Relaxed structures: P63/mmc C(0001) on Fm-3m Pt(111)

9 cells of C(0001) on 7 of Pt(111), with [2-1-10] along [2-31]; the film is strained by −0.1% and −0.1% in the plane and +0.3% along its normal. The learned potential PET-MAD placed the film on the substrate, for up to three pairs of terminations. DFT then relaxed up to 6 Å on each side of the interface, with the rest of the substrate held and the rest of the film rigid, and the same atoms of each slab alone.

The interface (C72Pt42), relaxed in r2SCAN+rVV10:
114
Lattice="-1.3914 7.2298 0 -5.5655 -4.8199 0 0 0 38.4" pbc="T T F"
Pt -5.564 -1.602 6.723
Pt -2.781 -1.602 6.723
Pt -4.172 0.808 6.723
Pt -1.389 0.808 6.723
Pt -5.564 3.218 6.723
Pt -2.781 3.218 6.723
Pt -1.39 5.628 6.723
Pt -5.565 -3.213 9.014
Pt -4.173 -0.803 9.014
Pt -1.391 -0.803 9.014
Pt -5.565 1.607 9.014
Pt -2.782 1.607 9.014
Pt -4.173 4.017 9.014
Pt -1.39 4.017 9.014
Pt -4.174 -2.41 11.265
Pt -5.566 0 11.265
Pt -2.783 0 11.265
Pt 0 0 11.265
Pt -4.174 2.41 11.265
Pt -1.391 2.41 11.265
Pt -2.783 4.82 11.265
Pt -5.561 -1.604 13.503
Pt -2.779 -1.604 13.502
Pt -4.169 0.806 13.503
Pt -1.387 0.805 13.504
Pt -5.562 3.216 13.502
Pt -2.779 3.215 13.503
Pt -1.387 5.625 13.502
Pt -5.558 -3.214 15.749
Pt -4.164 -0.805 15.747
Pt -1.384 -0.806 15.747
Pt -5.557 1.605 15.745
Pt -2.774 1.605 15.749
Pt -4.167 4.016 15.747
Pt -1.383 4.014 15.748
Pt -4.167 -2.404 18.041
Pt -5.557 0.005 18.033
Pt -2.775 0.005 18.04
Pt -6.95 2.414 18.034
Pt -4.168 2.416 18.035
Pt -1.385 2.415 18.043
Pt -2.776 4.825 18.039
C -4.618 -3.293 21.335
C -4.154 -1.953 21.328
C -2.763 -1.685 21.331
C -5.082 -0.882 21.336
C -2.299 -0.346 21.33
C -0.908 -0.079 21.337
C -4.619 0.457 21.344
C -3.228 0.725 21.334
C -0.443 1.26 21.336
C -2.764 2.063 21.334
C -1.371 2.331 21.325
C -5.083 2.866 21.344
C -3.691 3.134 21.335
C -0.908 3.671 21.336
C -3.227 4.473 21.33
C -1.835 4.741 21.337
C -1.372 6.08 21.345
C -5.547 1.527 21.35
C -5.537 -2.205 24.676
C -4.146 -1.937 24.675
C -3.682 -0.598 24.676
C -2.29 -0.331 24.675
C -6.001 0.205 24.676
C -4.609 0.473 24.676
C -1.827 1.008 24.675
C -0.435 1.276 24.676
C -4.146 1.812 24.676
C -2.754 2.079 24.675
C -6.465 2.615 24.676
C -5.073 2.883 24.676
C -2.291 3.418 24.675
C -0.899 3.686 24.676
C -4.609 4.222 24.675
C -3.218 4.489 24.676
C -2.754 5.828 24.676
C -1.363 6.096 24.676
C -4.616 -3.311 28.022
C -4.152 -1.972 28.021
C -2.76 -1.704 28.022
C -5.079 -0.901 28.022
C -2.297 -0.366 28.021
C -0.905 -0.098 28.022
C -4.616 0.438 28.021
C -3.224 0.705 28.022
C -0.442 1.241 28.021
C -5.543 1.509 28.022
C -2.76 2.044 28.021
C -1.369 2.312 28.022
C -5.079 2.848 28.021
C -3.688 3.115 28.022
C -0.905 3.651 28.021
C -3.224 4.454 28.021
C -1.833 4.722 28.022
C -1.369 6.061 28.021
C -5.551 -2.254 31.527
C -4.16 -1.987 31.528
C -3.696 -0.648 31.527
C -2.305 -0.38 31.528
C -6.015 0.155 31.527
C -4.624 0.423 31.528
C -1.841 0.959 31.527
C -0.45 1.227 31.528
C -4.16 1.762 31.527
C -2.768 2.03 31.528
C -6.479 2.565 31.527
C -5.088 2.833 31.528
C -2.305 3.369 31.527
C -0.913 3.636 31.528
C -4.624 4.172 31.527
C -3.232 4.44 31.528
C -2.768 5.779 31.527
C -1.377 6.046 31.528

The strained slab of P63/mmc C(0001) alone (C72), relaxed in r2SCAN+rVV10:
72
Lattice="-1.3914 7.2298 0 -5.5655 -4.8199 0 0 0 24" pbc="T T F"
C -4.647 -3.311 6.805
C -4.183 -1.972 6.806
C -2.792 -1.705 6.805
C -5.111 -0.902 6.804
C -2.329 -0.366 6.804
C -0.937 -0.098 6.807
C -4.648 0.438 6.806
C -3.256 0.705 6.805
C -0.473 1.241 6.805
C -5.576 1.508 6.805
C -2.792 2.044 6.804
C -1.401 2.312 6.806
C -5.112 2.847 6.805
C -3.72 3.115 6.805
C -0.937 3.651 6.806
C -3.256 4.454 6.805
C -1.865 4.722 6.806
C -1.401 6.061 6.805
C -5.53 -2.208 10.273
C -4.139 -1.941 10.272
C -3.676 -0.602 10.272
C -2.284 -0.334 10.272
C -5.994 0.201 10.272
C -4.603 0.469 10.272
C -1.82 1.005 10.272
C -0.428 1.272 10.272
C -4.14 1.808 10.272
C -2.748 2.076 10.272
C -6.458 2.612 10.273
C -5.067 2.879 10.272
C -2.283 3.415 10.272
C -0.892 3.683 10.273
C -4.603 4.218 10.272
C -3.212 4.485 10.272
C -2.748 5.824 10.272
C -1.356 6.092 10.272
C -4.587 -3.274 13.738
C -4.123 -1.935 13.738
C -2.732 -1.667 13.738
C -5.051 -0.864 13.738
C -2.268 -0.329 13.738
C -0.876 -0.061 13.738
C -4.587 0.475 13.738
C -3.195 0.742 13.738
C -0.413 1.278 13.738
C -5.514 1.546 13.738
C -2.732 2.081 13.738
C -1.34 2.349 13.738
C -5.051 2.885 13.738
C -3.659 3.152 13.738
C -0.876 3.688 13.738
C -3.195 4.491 13.738
C -1.804 4.759 13.738
C -1.34 6.098 13.738
C -5.522 -2.217 17.244
C -4.131 -1.95 17.244
C -3.667 -0.611 17.244
C -2.276 -0.343 17.244
C -5.986 0.193 17.244
C -4.595 0.46 17.244
C -1.812 0.996 17.244
C -0.421 1.264 17.244
C -4.131 1.799 17.244
C -2.74 2.067 17.244
C -6.45 2.602 17.244
C -5.059 2.87 17.244
C -2.276 3.406 17.244
C -0.885 3.674 17.244
C -4.595 4.209 17.244
C -3.204 4.477 17.244
C -2.74 5.816 17.244
C -1.348 6.083 17.244
